Relaxed point defects in ZrN3GaZn (P63mc)

Each is one defect in a periodic cell, named by the atoms that it adds and removes. Nearby atoms may have rearranged, and its site needn't be the most stable one. Unless it was free, the lattice is the bulk crystal's, which may come from another functional.

N in place of one Ga atom (Ga17N55Zn18Zr18, charge -1, atomic moments summing to 0.7 μB), loosely relaxed in r2SCAN:
108
Lattice="9.7309 0 0 4.8655 8.4272 0 0 0 15.7991" pbc="T T T"
Zr 3.263 0.029 0.032
Zr 4.889 2.833 0.024
Zr 11.34 2.807 0.018
Zr 3.27 5.635 0.026
Zr 6.518 5.642 0.039
Zr 9.759 5.628 0.031
Zr 6.506 0.018 0.053
Zr 9.738 0.049 0.06
Zr 8.149 2.798 0.06
N 9.745 1.883 0.891
N 3.244 1.882 1.053
N 6.465 1.871 1.066
N 4.882 4.693 1.061
N 8.131 4.684 1.081
N 11.359 4.679 1.053
N 6.499 7.509 1.08
N 9.728 7.489 1.057
N 12.96 7.474 1.066
Ga 6.442 1.815 3.042
Ga 3.243 1.964 3.001
Ga 8.139 4.585 3.016
Ga 11.435 4.634 3
Ga 4.939 4.726 3.021
Ga 9.702 7.475 3.024
Ga 12.901 7.482 3.042
Ga 6.413 7.582 3.018
N 10.012 2.046 3.304
N 4.739 0.919 3.616
N 1.494 1.272 3.648
N 6.512 3.713 3.625
N 3.341 3.801 3.628
N 8.069 6.535 3.611
N 11.273 6.451 3.615
N 4.848 6.595 3.625
N 9.965 3.452 3.651
N 7.762 0.738 3.753
Zn 4.888 0.938 5.549
Zn 11.362 6.57 5.547
Zn 8.123 0.943 5.56
Zn 1.613 1.001 5.595
Zn 6.506 3.732 5.565
Zn 9.78 3.704 5.598
Zn 3.273 3.76 5.569
Zn 4.866 6.576 5.565
Zn 8.113 6.557 5.553
N 3.256 1.896 6.62
N 6.484 1.892 6.642
N 9.732 1.873 6.639
N 4.891 4.698 6.605
N 8.14 4.678 6.58
N 11.376 4.682 6.62
N 6.498 7.521 6.582
N 9.744 7.499 6.601
N 12.986 7.477 6.641
Zr 4.855 2.787 7.945
Zr 8.092 2.785 7.947
Zr 6.469 5.596 7.932
Zr 9.718 5.599 7.932
Zr 12.959 5.606 7.942
Zr 8.097 8.413 7.93
Zr 11.338 8.41 7.935
Zr 14.575 8.411 7.945
Zr 1.617 2.798 7.983
N 1.629 0.925 8.977
N 4.866 0.933 8.972
N 8.11 0.933 8.977
N 3.25 3.745 8.983
N 6.494 3.757 8.971
N 9.729 3.751 8.978
N 4.883 6.548 8.969
N 8.115 6.556 8.956
N 11.352 6.552 8.97
Ga 1.62 0.929 10.945
Ga 4.861 0.931 10.937
Ga 8.104 0.931 10.944
Ga 3.243 3.743 10.946
Ga 6.485 3.744 10.937
Ga 9.726 3.744 10.946
Ga 4.865 6.548 10.934
Ga 8.106 6.549 10.926
Ga 11.348 6.549 10.935
N 3.241 1.868 11.518
N 6.482 1.87 11.519
N 9.727 1.868 11.522
N 4.865 4.679 11.517
N 8.104 4.681 11.519
N 11.35 4.678 11.519
N 6.486 7.482 11.517
N 9.726 7.485 11.519
N 12.972 7.483 11.518
Zn 3.246 1.876 13.464
Zn 6.482 1.871 13.471
Zn 9.723 1.867 13.473
Zn 4.87 4.684 13.464
Zn 8.1 4.673 13.469
Zn 11.357 4.68 13.465
Zn 6.477 7.485 13.467
Zn 9.725 7.486 13.468
Zn 12.972 7.484 13.469
N 1.634 0.915 14.465
N 4.857 0.928 14.488
N 8.082 0.916 14.478
N 3.253 3.747 14.47
N 6.476 3.746 14.488
N 9.72 3.762 14.464
N 4.865 6.54 14.489
N 8.099 6.546 14.5
N 11.344 6.546 14.488

N in place of one Zr atom (Ga18N55Zn18Zr17, charge +1), loosely relaxed in r2SCAN:
108
Lattice="9.7309 0 0 4.8655 8.4272 0 0 0 15.7991" pbc="T T T"
Zr 4.881 2.825 0.108
Zr 9.74 5.621 0.12
N 0.005 0.005 1.009
N 9.732 1.375 1.048
N 8.067 4.657 1.036
N 11.387 4.659 1.043
N 9.729 7.531 1.039
N 6.055 7.74 1.047
N 13.411 7.742 1.045
N 3.222 1.862 1.066
N 6.512 1.857 1.07
N 4.861 4.718 1.071
Ga 3.257 1.883 3.028
Ga 6.485 1.883 3.033
Ga 4.871 4.679 3.036
Ga 8.088 4.672 2.988
Ga 11.385 4.672 2.993
Ga 9.738 7.527 2.99
Ga 9.737 1.851 3.12
Ga 6.47 7.51 3.12
Ga 13.006 7.511 3.123
N 1.638 0.948 3.638
N 4.871 0.947 3.618
N 8.106 0.949 3.643
N 3.255 3.748 3.62
N 6.489 3.749 3.62
N 9.736 3.741 3.562
N 4.873 6.55 3.644
N 8.106 6.565 3.561
N 11.371 6.567 3.561
Zn 9.738 3.758 5.542
Zn 8.121 6.558 5.541
Zn 11.356 6.558 5.541
Zn 4.874 0.939 5.565
Zn 1.642 0.951 5.594
Zn 8.106 0.951 5.598
Zn 3.248 3.754 5.567
Zn 6.502 3.756 5.567
Zn 4.875 6.549 5.599
N 3.256 1.884 6.593
N 6.497 1.885 6.593
N 9.743 1.89 6.585
N 4.877 4.69 6.595
N 8.127 4.697 6.58
N 11.357 4.697 6.579
N 6.504 7.499 6.585
N 9.743 7.493 6.577
N 12.981 7.499 6.584
Zr 4.849 2.793 7.928
Zr 8.095 2.795 7.941
Zr 11.335 2.795 7.941
Zr 6.474 5.605 7.941
Zr 9.714 5.604 7.947
Zr 12.955 5.604 7.94
Zr 8.094 8.41 7.94
Zr 11.335 8.41 7.939
Zr 14.579 8.411 7.945
N 1.622 0.936 8.958
N 4.868 0.933 8.951
N 8.113 0.936 8.959
N 3.242 3.748 8.951
N 6.493 3.749 8.951
N 9.734 3.746 8.974
N 4.867 6.556 8.96
N 8.111 6.557 8.974
N 11.356 6.556 8.974
Ga 1.614 0.93 10.931
Ga 4.862 0.929 10.91
Ga 8.109 0.931 10.932
Ga 3.236 3.745 10.911
Ga 6.488 3.745 10.91
Ga 4.862 6.555 10.934
Ga 9.728 3.733 10.954
Ga 8.097 6.556 10.953
Ga 11.358 6.556 10.951
N 3.249 1.875 11.478
N 6.474 1.875 11.479
N 9.727 1.861 11.534
N 4.862 4.667 11.482
N 8.104 4.678 11.535
N 11.351 4.679 11.536
N 6.476 7.491 11.537
N 9.727 7.489 11.534
N 12.978 7.491 11.538
Zn 3.268 1.884 13.402
Zn 6.452 1.892 13.403
Zn 4.865 4.638 13.406
Zn 9.736 1.722 13.498
Zn 8.116 4.691 13.473
Zn 11.329 4.695 13.474
Zn 9.727 7.464 13.471
Zn 6.359 7.57 13.501
Zn 13.101 7.564 13.5
N 1.733 1.001 14.416
N 7.993 1.004 14.415
N 4.865 6.416 14.42
N 4.866 0.934 14.539
N 3.243 3.746 14.541
N 6.484 3.742 14.541
N 9.726 3.716 14.542
N 8.084 6.564 14.547
N 11.366 6.565 14.55
Zr 3.222 0.066 15.724
Zr 6.534 0.061 15.728
Zr 1.661 2.766 15.724
Zr 8.099 2.755 15.728
Zr 3.308 5.638 15.731
Zr 6.435 5.644 15.735

N in place of one Zr atom (Ga18N55Zn18Zr17, charge -1), loosely relaxed in r2SCAN:
108
Lattice="9.7309 0 0 4.8655 8.4272 0 0 0 15.7991" pbc="T T T"
Zr 4.892 2.833 0.058
Zr 9.739 5.625 0.103
N 0.007 0.007 0.695
N 9.728 1.451 1.016
N 8.078 4.663 1.043
N 11.375 4.664 1.048
N 9.726 7.52 1.048
N 6.119 7.705 1.012
N 13.349 7.706 0.998
N 3.233 1.87 1.069
N 6.502 1.862 1.075
N 4.863 4.705 1.077
Ga 9.739 1.834 2.994
Ga 3.25 1.879 3.022
Ga 6.492 1.877 3.029
Ga 4.871 4.688 3.031
Ga 8.1 4.679 2.993
Ga 11.371 4.677 2.994
Ga 6.456 7.521 2.994
Ga 9.735 7.513 2.994
Ga 13.016 7.518 2.994
N 1.636 0.947 3.635
N 4.87 0.945 3.624
N 8.109 0.945 3.635
N 3.252 3.75 3.625
N 6.49 3.749 3.625
N 9.736 3.731 3.572
N 4.87 6.555 3.636
N 8.098 6.57 3.571
N 11.372 6.568 3.57
Zn 9.738 3.742 5.528
Zn 8.108 6.566 5.528
Zn 11.366 6.564 5.527
Zn 1.63 0.944 5.569
Zn 4.873 0.939 5.563
Zn 8.119 0.941 5.569
Zn 3.247 3.754 5.563
Zn 6.502 3.756 5.564
Zn 4.873 6.564 5.57
N 3.254 1.883 6.606
N 6.498 1.883 6.605
N 9.741 1.886 6.606
N 4.876 4.691 6.606
N 8.127 4.696 6.592
N 11.357 4.695 6.593
N 6.501 7.499 6.607
N 9.742 7.495 6.593
N 12.981 7.499 6.606
Zr 4.849 2.792 7.933
Zr 8.095 2.792 7.944
Zr 11.333 2.794 7.945
Zr 6.472 5.605 7.944
Zr 9.713 5.602 7.946
Zr 12.955 5.605 7.942
Zr 8.093 8.409 7.945
Zr 11.336 8.409 7.942
Zr 14.578 8.413 7.952
N 1.623 0.936 8.973
N 4.868 0.933 8.956
N 8.111 0.937 8.974
N 3.243 3.748 8.955
N 6.493 3.748 8.956
N 9.733 3.747 8.984
N 4.868 6.555 8.973
N 8.111 6.556 8.984
N 11.355 6.556 8.982
Ga 4.862 0.929 10.921
Ga 3.237 3.744 10.92
Ga 6.487 3.744 10.921
Ga 1.615 0.931 10.958
Ga 8.108 0.931 10.959
Ga 9.727 3.731 10.974
Ga 4.862 6.554 10.958
Ga 8.095 6.556 10.973
Ga 11.358 6.556 10.97
N 3.251 1.876 11.481
N 6.472 1.876 11.484
N 4.862 4.665 11.485
N 8.102 4.677 11.546
N 11.352 4.677 11.542
N 9.727 7.49 11.541
N 9.727 1.86 11.555
N 6.476 7.491 11.556
N 12.977 7.491 11.557
Zn 3.283 1.892 13.422
Zn 6.449 1.894 13.427
Zn 4.863 4.637 13.428
Zn 9.733 1.71 13.542
Zn 8.095 4.674 13.503
Zn 11.351 4.682 13.498
Zn 9.729 7.485 13.496
Zn 6.349 7.576 13.543
Zn 13.112 7.57 13.544
N 1.747 1.01 14.406
N 7.981 1.009 14.408
N 4.864 6.406 14.41
N 4.864 0.932 14.525
N 3.242 3.743 14.525
N 6.478 3.74 14.529
N 9.726 3.721 14.533
N 8.087 6.561 14.536
N 11.358 6.557 14.542
Zr 6.569 0.045 15.772
Zr 3.19 0.055 15.762
Zr 1.638 2.744 15.757
Zr 8.144 2.732 15.781
Zr 3.316 5.681 15.78
Zr 6.435 5.692 15.782

N in place of one Zr atom (Ga18N55Zn18Zr17, charge -3), loosely relaxed in r2SCAN:
108
Lattice="9.7309 0 0 4.8655 8.4272 0 0 0 15.7991" pbc="T T T"
Zr 4.878 2.793 0.01
Zr 3.293 5.696 0.024
Zr 6.466 5.694 0.026
Zr 8.033 8.412 0.004
Zr 11.437 8.408 0.007
Zr 9.745 5.612 0.088
N 3.227 1.871 1.048
N 6.504 1.868 1.049
N 8.139 4.595 1.046
N 9.728 7.48 1.04
N 9.726 0.444 1.065
N 9.74 1.715 1.087
N 11.318 4.592 1.052
N 4.864 4.666 1.064
N 6.754 7.333 1.146
N 12.703 7.325 1.149
Ga 3.252 1.896 2.979
Ga 6.496 1.897 2.981
Ga 4.874 4.712 2.994
Ga 8.112 4.713 2.976
Ga 11.369 4.716 2.98
Ga 6.481 7.527 2.99
Ga 9.739 7.494 2.971
Ga 13.003 7.53 2.99
Ga 9.744 1.921 3.097
N 1.638 0.971 3.636
N 4.874 0.954 3.602
N 8.113 0.974 3.632
N 3.254 3.767 3.615
N 6.494 3.768 3.614
N 9.741 3.796 3.642
N 4.874 6.579 3.626
N 8.123 6.57 3.644
N 11.357 6.573 3.644
Zn 4.873 0.939 5.53
Zn 3.245 3.761 5.542
Zn 6.504 3.764 5.542
Zn 4.875 6.566 5.55
Zn 8.106 0.947 5.558
Zn 1.645 0.95 5.561
Zn 9.741 3.794 5.566
Zn 8.138 6.561 5.558
Zn 11.342 6.557 5.556
N 3.255 1.887 6.6
N 6.497 1.888 6.599
N 9.741 1.892 6.608
N 4.876 4.701 6.6
N 8.121 4.701 6.623
N 11.361 4.698 6.623
N 6.497 7.507 6.612
N 9.741 7.505 6.622
N 12.984 7.507 6.61
Zr 4.85 2.8 7.918
Zr 8.097 2.798 7.942
Zr 11.333 2.799 7.945
Zr 6.471 5.611 7.942
Zr 12.958 5.611 7.941
Zr 8.091 8.416 7.943
Zr 11.339 8.416 7.942
Zr 14.581 8.416 7.949
Zr 9.714 5.61 7.976
N 4.867 0.944 8.943
N 3.248 3.75 8.946
N 6.488 3.751 8.945
N 1.622 0.941 8.966
N 8.113 0.942 8.965
N 9.732 3.744 8.979
N 4.867 6.562 8.969
N 8.104 6.565 8.979
N 11.36 6.565 8.978
Ga 4.86 0.925 10.917
Ga 3.239 3.739 10.923
Ga 6.483 3.739 10.922
Ga 1.612 0.926 10.962
Ga 8.109 0.927 10.961
Ga 9.725 3.725 10.978
Ga 4.86 6.55 10.965
Ga 8.091 6.557 10.979
Ga 11.358 6.556 10.976
N 3.247 1.868 11.46
N 6.473 1.869 11.458
N 9.726 1.856 11.538
N 4.861 4.662 11.475
N 8.099 4.674 11.508
N 11.353 4.673 11.507
N 6.472 7.487 11.546
N 9.725 7.488 11.518
N 12.978 7.487 11.545
Zn 3.282 1.839 13.42
Zn 6.444 1.841 13.418
Zn 4.864 4.637 13.444
Zn 9.734 1.705 13.548
Zn 8.102 4.701 13.477
Zn 11.353 4.704 13.476
Zn 9.725 7.494 13.5
Zn 6.34 7.557 13.563
Zn 13.11 7.556 13.56
N 1.72 0.985 14.386
N 8.004 0.986 14.385
N 9.726 3.75 14.433
N 4.861 6.4 14.415
N 4.863 0.936 14.453
N 3.238 3.703 14.451
N 6.488 3.696 14.452
N 8.091 6.538 14.461
N 11.354 6.537 14.465
Zr 1.661 2.792 15.684
Zr 8.093 2.784 15.683

N in place of one Zr atom (Ga18N55Zn18Zr17, charge -2, atomic moments summing to 0.7 μB), loosely relaxed in r2SCAN:
108
Lattice="9.7309 0 0 4.8655 8.4272 0 0 0 15.7991" pbc="T T T"
Zr 3.17 0 0.018
Zr 4.876 2.795 0.039
Zr 3.303 5.721 0.044
Zr 6.454 5.723 0.049
Zr 11.435 8.424 0.021
Zr 9.742 5.626 0.119
N 9.726 0.579 1.005
N 3.207 1.896 1.039
N 6.53 1.895 1.038
N 8.13 4.599 1.036
N 11.331 4.596 1.038
N 9.731 7.5 1.046
N 4.868 4.668 1.065
N 9.743 1.773 1.154
N 6.735 7.366 1.159
N 12.727 7.357 1.16
Ga 3.247 1.885 2.982
Ga 6.494 1.886 2.981
Ga 4.87 4.693 3.002
Ga 8.104 4.688 2.97
Ga 11.367 4.688 2.972
Ga 6.503 7.481 3.025
Ga 9.737 7.484 2.981
Ga 12.973 7.482 3.024
Ga 9.737 1.901 3.231
N 1.638 0.943 3.641
N 4.871 0.942 3.595
N 8.105 0.944 3.638
N 3.248 3.751 3.614
N 6.493 3.751 3.614
N 9.735 3.773 3.639
N 8.131 6.543 3.645
N 11.344 6.543 3.645
N 4.871 6.561 3.63
Zn 4.87 0.934 5.532
Zn 3.243 3.751 5.547
Zn 6.497 3.754 5.547
Zn 1.653 0.933 5.576
Zn 8.086 0.93 5.575
Zn 9.737 3.795 5.576
Zn 8.135 6.549 5.564
Zn 11.338 6.545 5.563
Zn 4.87 6.556 5.561
N 3.255 1.881 6.597
N 6.492 1.881 6.596
N 9.74 1.886 6.6
N 4.874 4.69 6.601
N 8.12 4.691 6.615
N 11.359 4.69 6.615
N 6.498 7.496 6.609
N 9.739 7.498 6.613
N 12.98 7.496 6.608
Zr 4.852 2.793 7.922
Zr 8.097 2.796 7.942
Zr 11.335 2.797 7.945
Zr 6.476 5.602 7.943
Zr 12.957 5.604 7.944
Zr 8.097 8.408 7.944
Zr 11.336 8.407 7.942
Zr 14.581 8.412 7.948
Zr 9.715 5.605 7.976
N 4.867 0.938 8.942
N 3.248 3.743 8.946
N 6.486 3.743 8.946
N 1.624 0.936 8.957
N 8.11 0.936 8.958
N 9.732 3.74 8.973
N 4.868 6.552 8.963
N 8.106 6.559 8.976
N 11.358 6.558 8.975
Ga 1.614 0.926 10.944
Ga 4.863 0.925 10.908
Ga 8.111 0.926 10.944
Ga 3.241 3.738 10.918
Ga 6.484 3.739 10.917
Ga 9.728 3.726 10.966
Ga 4.862 6.551 10.955
Ga 8.094 6.564 10.967
Ga 11.36 6.563 10.966
N 3.248 1.867 11.46
N 6.477 1.868 11.459
N 9.728 1.857 11.524
N 4.863 4.663 11.481
N 8.102 4.679 11.503
N 11.353 4.679 11.502
N 6.473 7.489 11.545
N 9.727 7.49 11.524
N 12.981 7.489 11.545
Zn 3.293 1.808 13.408
Zn 6.436 1.81 13.406
Zn 4.867 4.653 13.44
Zn 9.737 1.691 13.511
Zn 8.111 4.753 13.455
Zn 11.35 4.753 13.455
Zn 9.73 7.502 13.502
Zn 6.346 7.558 13.553
Zn 13.113 7.558 13.55
N 1.713 0.99 14.391
N 8.017 0.991 14.39
N 3.243 3.716 14.445
N 6.493 3.709 14.446
N 9.731 3.742 14.443
N 4.865 6.409 14.424
N 4.867 0.95 14.465
N 8.096 6.549 14.48
N 11.36 6.549 14.482
Zr 1.716 2.839 15.6
Zr 8.039 2.834 15.592

Zn in place of one N atom (Ga18N53Zn19Zr18, charge +1), loosely relaxed in r2SCAN:
108
Lattice="9.7309 0 0 4.8655 8.4272 0 0 0 15.7991" pbc="T T T"
Zr 0.029 0.025 0.042
Zr 3.27 0.021 0.042
Zr 6.513 0.022 0.042
Zr 1.652 2.832 0.044
Zr 4.891 2.829 0.041
Zr 8.137 2.832 0.043
Zr 3.271 5.637 0.037
Zr 6.511 5.636 0.034
Zr 9.755 5.638 0.04
N 3.252 1.878 1.073
N 6.498 1.879 1.074
N 9.739 1.879 1.093
N 4.874 4.687 1.07
N 8.114 4.688 1.066
N 11.362 4.69 1.068
N 6.494 7.493 1.067
N 9.741 7.496 1.067
N 12.986 7.497 1.071
Ga 3.279 1.905 3.025
Ga 6.502 1.92 3.017
Ga 9.772 1.92 3.033
Ga 4.888 4.7 3.031
Ga 8.121 4.715 3.016
Ga 11.388 4.717 3.022
Ga 6.507 7.496 3.015
Ga 9.757 7.518 3.02
Ga 13.019 7.49 3.013
N 1.662 0.947 3.63
N 4.898 0.96 3.628
N 8.136 0.958 3.641
N 3.266 3.77 3.618
N 6.513 3.775 3.628
N 9.755 3.807 3.622
N 4.895 6.57 3.632
N 8.138 6.585 3.62
N 11.382 6.591 3.626
Zn 7.622 0.623 5.47
Zn 1.914 0.664 5.549
Zn 4.84 0.935 5.575
Zn 3.264 3.76 5.554
Zn 6.51 3.762 5.568
Zn 9.671 4.06 5.574
Zn 11.326 6.528 5.571
Zn 4.891 6.565 5.575
Zn 8.165 6.572 5.564
Zn 9.646 1.78 5.865
N 3.272 1.866 6.578
N 6.495 1.868 6.602
N 4.868 4.677 6.61
N 11.377 4.737 6.595
N 8.086 4.796 6.637
N 6.571 7.408 6.644
N 9.76 7.512 6.647
N 12.968 7.472 6.628
Zr 4.836 2.793 7.942
Zr 11.342 2.8 7.897
Zr 6.479 5.602 7.928
Zr 12.947 5.587 7.938
Zr 8.046 2.841 7.974
Zr 9.703 5.61 8.001
Zr 4.856 8.336 8.01
Zr 8.096 8.393 8.018
Zr 11.327 8.402 8.033
N 8.147 0.957 8.949
N 1.604 0.948 8.96
N 4.867 0.942 9.003
N 3.197 3.7 8.955
N 6.469 3.718 8.982
N 9.736 3.715 8.953
N 4.853 6.522 8.994
N 11.361 6.545 9.005
N 8.112 6.551 9.02
Ga 1.614 0.932 10.941
Ga 8.114 0.935 10.942
Ga 3.229 3.729 10.941
Ga 9.727 3.731 10.936
Ga 4.861 0.929 10.974
Ga 6.481 3.734 10.959
Ga 4.858 6.542 10.964
Ga 8.104 6.545 10.979
Ga 11.349 6.546 10.973
N 3.235 1.863 11.529
N 6.49 1.862 11.529
N 9.729 1.866 11.526
N 4.852 4.665 11.521
N 8.105 4.666 11.529
N 11.345 4.669 11.526
N 6.477 7.486 11.531
N 9.728 7.483 11.545
N 12.971 7.49 11.529
Zn 3.237 1.867 13.473
Zn 6.495 1.866 13.474
Zn 9.732 1.87 13.469
Zn 4.858 4.671 13.469
Zn 8.112 4.671 13.473
Zn 11.348 4.671 13.471
Zn 6.484 7.492 13.473
Zn 9.732 7.488 13.483
Zn 12.976 7.494 13.473
N 1.618 0.933 14.508
N 4.865 0.933 14.507
N 8.112 0.933 14.509
N 3.241 3.738 14.505
N 6.485 3.738 14.502
N 9.73 3.736 14.507
N 4.863 6.55 14.501
N 11.354 6.55 14.505
N 8.107 6.55 14.502

Zn in place of one N atom (Ga18N53Zn19Zr18, charge +3), loosely relaxed in r2SCAN:
108
Lattice="9.7309 0 0 4.8655 8.4272 0 0 0 15.7991" pbc="T T T"
Zr 3.27 0.01 0.04
Zr 6.499 0.011 0.036
Zr 9.749 5.645 0.041
Zr 0.016 0.005 0.067
Zr 1.644 2.828 0.068
Zr 4.881 2.826 0.052
Zr 8.118 2.828 0.068
Zr 3.261 5.633 0.052
Zr 6.502 5.633 0.052
N 3.238 1.866 1.06
N 6.491 1.867 1.059
N 9.73 1.872 1.059
N 4.864 4.682 1.062
N 8.115 4.681 1.059
N 11.344 4.682 1.061
N 6.489 7.497 1.06
N 9.73 7.491 1.063
N 12.972 7.498 1.06
Ga 3.25 1.875 3.022
Ga 6.49 1.875 3.021
Ga 9.735 1.877 3.019
Ga 4.87 4.686 3.012
Ga 8.114 4.689 3.021
Ga 11.356 4.689 3.022
Ga 6.494 7.494 3.021
Ga 9.735 7.495 3.03
Ga 12.976 7.495 3.021
N 1.627 0.94 3.599
N 4.87 0.94 3.624
N 8.113 0.94 3.6
N 3.249 3.75 3.604
N 6.49 3.75 3.603
N 9.735 3.751 3.6
N 4.87 6.558 3.603
N 8.114 6.559 3.622
N 11.356 6.559 3.624
Zn 1.642 0.927 5.516
Zn 8.095 0.929 5.517
Zn 3.286 3.771 5.523
Zn 6.454 3.772 5.523
Zn 9.731 3.77 5.517
Zn 4.87 6.515 5.522
Zn 4.871 0.944 5.556
Zn 8.109 6.556 5.554
Zn 11.361 6.558 5.556
N 3.248 1.874 6.615
N 6.491 1.871 6.611
N 9.738 1.879 6.583
N 4.871 4.687 6.613
N 8.118 4.688 6.614
N 11.354 4.688 6.615
N 6.495 7.499 6.611
N 12.973 7.499 6.61
N 9.731 7.492 6.663
Zr 1.65 2.822 7.801
Zr 8.059 2.82 7.808
Zr 4.854 8.373 7.809
Zr 9.72 5.618 7.95
Zr 4.853 2.806 7.96
Zr 3.238 5.604 7.959
Zr 6.471 5.607 7.959
Zr 8.106 8.412 7.952
Zr 11.332 8.411 7.963
N 4.865 0.932 8.984
N 1.578 0.961 9.027
N 8.152 0.961 9.02
N 3.224 3.734 8.958
N 6.507 3.734 8.957
N 9.73 3.695 9.028
N 4.865 6.577 8.957
N 8.114 6.557 8.986
N 11.349 6.555 8.985
Zn 9.732 1.873 10.005
Ga 4.863 0.925 10.948
Ga 3.252 3.749 10.919
Ga 6.473 3.752 10.919
Ga 4.864 6.536 10.919
Ga 8.11 6.554 10.949
Ga 11.343 6.556 10.948
Ga 1.904 0.766 10.971
Ga 7.833 0.776 10.976
Ga 9.726 4.077 10.969
N 4.861 4.677 11.512
N 9.727 7.487 11.531
N 3.286 1.893 11.559
N 6.438 1.895 11.557
N 8.062 4.709 11.558
N 11.392 4.707 11.56
N 6.488 7.434 11.557
N 12.97 7.435 11.556
Zn 3.25 1.885 13.517
Zn 6.466 1.888 13.514
Zn 9.723 1.865 13.526
Zn 4.858 4.675 13.47
Zn 8.079 4.681 13.513
Zn 11.368 4.679 13.517
Zn 6.473 7.461 13.512
Zn 9.724 7.485 13.485
Zn 12.978 7.461 13.512
N 1.594 0.936 14.445
N 8.112 0.934 14.448
N 9.72 3.714 14.444
N 4.856 0.924 14.499
N 3.239 3.739 14.503
N 6.471 3.74 14.503
N 4.856 6.538 14.502
N 8.102 6.547 14.498
N 11.34 6.547 14.498

Zn in place of one N atom (Ga18N53Zn19Zr18, charge +5), loosely relaxed in r2SCAN:
108
Lattice="9.7309 0 0 4.8655 8.4272 0 0 0 15.7991" pbc="T T T"
Zr 3.25 0.011 0.079
Zr 6.505 0.011 0.081
Zr 4.868 2.791 0.121
Zr 3.24 5.613 0.144
Zr 6.522 5.618 0.164
N 3.181 1.891 1.047
N 6.548 1.896 1.041
N 8.164 4.567 1.098
N 11.298 4.578 1.1
N 4.865 4.668 1.099
N 6.45 7.502 1.084
N 9.731 7.462 1.057
N 13.007 7.498 1.08
Zn 9.735 3.461 1.722
Ga 3.257 1.901 3.033
Ga 6.484 1.902 3.032
Ga 9.737 7.518 3.044
Ga 4.869 4.696 3.093
Ga 6.476 7.496 3.072
Ga 12.995 7.496 3.07
Ga 7.998 4.77 3.16
Ga 11.477 4.771 3.154
N 4.871 0.961 3.593
Ga 9.737 1.786 3.563
N 4.87 6.567 3.64
N 8.111 6.605 3.636
N 11.361 6.605 3.635
N 1.664 0.931 3.658
N 8.078 0.933 3.658
N 3.27 3.747 3.652
N 6.471 3.748 3.651
N 9.734 3.786 3.664
Zn 1.703 0.903 5.638
Zn 4.87 0.942 5.554
Zn 8.042 0.907 5.638
Zn 3.262 3.737 5.604
Zn 6.474 3.737 5.605
Zn 4.869 6.559 5.591
Zn 8.119 6.584 5.596
Zn 11.346 6.584 5.593
Zn 9.731 3.788 5.664
N 9.74 1.875 6.537
N 3.263 1.879 6.596
N 6.485 1.881 6.595
N 4.873 4.691 6.603
N 8.113 4.695 6.579
N 11.362 4.696 6.58
N 6.496 7.491 6.601
N 9.738 7.507 6.591
N 12.98 7.492 6.598
Zr 4.849 2.795 7.947
Zr 6.47 5.61 7.946
Zr 12.962 5.609 7.941
Zr 14.581 8.409 7.946
Zr 8.085 2.8 7.957
Zr 11.344 2.798 7.952
Zr 9.715 5.617 7.957
Zr 8.102 8.414 7.958
Zr 11.33 8.414 7.954
N 9.731 3.743 8.949
N 1.618 0.938 8.954
N 4.865 0.935 8.962
N 8.111 0.938 8.954
N 3.24 3.745 8.96
N 6.487 3.745 8.963
N 4.864 6.556 8.966
N 8.11 6.554 8.963
N 11.351 6.554 8.96
Ga 1.617 0.926 10.907
Ga 4.862 0.923 10.898
Ga 8.106 0.927 10.907
Ga 3.242 3.739 10.916
Ga 6.483 3.739 10.918
Ga 9.727 3.734 10.904
Ga 4.862 6.549 10.923
Ga 8.106 6.549 10.908
Ga 11.347 6.55 10.906
N 3.243 1.861 11.489
N 6.481 1.861 11.493
N 9.727 1.861 11.477
N 4.862 4.676 11.525
N 8.108 4.676 11.488
N 11.348 4.676 11.483
N 6.486 7.483 11.512
N 9.728 7.484 11.51
N 12.969 7.483 11.511
Zn 3.337 1.788 13.388
Zn 6.38 1.787 13.39
Zn 9.734 1.831 13.38
Zn 4.866 4.693 13.446
Zn 8.114 4.759 13.39
Zn 11.338 4.75 13.385
Zn 6.549 7.463 13.427
Zn 9.725 7.518 13.429
Zn 12.905 7.462 13.425
N 1.598 0.919 14.512
N 4.858 0.923 14.525
N 8.118 0.912 14.512
N 9.73 3.705 14.453
N 3.263 3.752 14.47
N 6.463 3.753 14.491
N 8.095 6.532 14.527
N 11.36 6.529 14.522
N 4.866 6.542 14.575
Zr 1.786 2.839 15.521
Zr 7.972 2.831 15.512
Zr 9.743 5.683 15.725
Zr 4.876 8.279 15.7
